Relaxed crystal structures

HfFe3Co8Ga4 (R-3m), relaxed in r2SCAN:
{"group": "R-3m", "cell": {"a": 4.063, "c": 40.101}, "sites": [["Hf", "3a", 0, 0, 0], ["Fe", "3b", 0, 0, 0.5], ["Fe", "6c", 0, 0, 0.2481], ["Co", "6c", 0, 0, 0.0654], ["Co", "6c", 0, 0, 0.1872], ["Co", "6c", 0, 0, 0.3095], ["Co", "6c", 0, 0, 0.439], ["Ga", "6c", 0, 0, 0.1263], ["Ga", "6c", 0, 0, 0.3778]]}
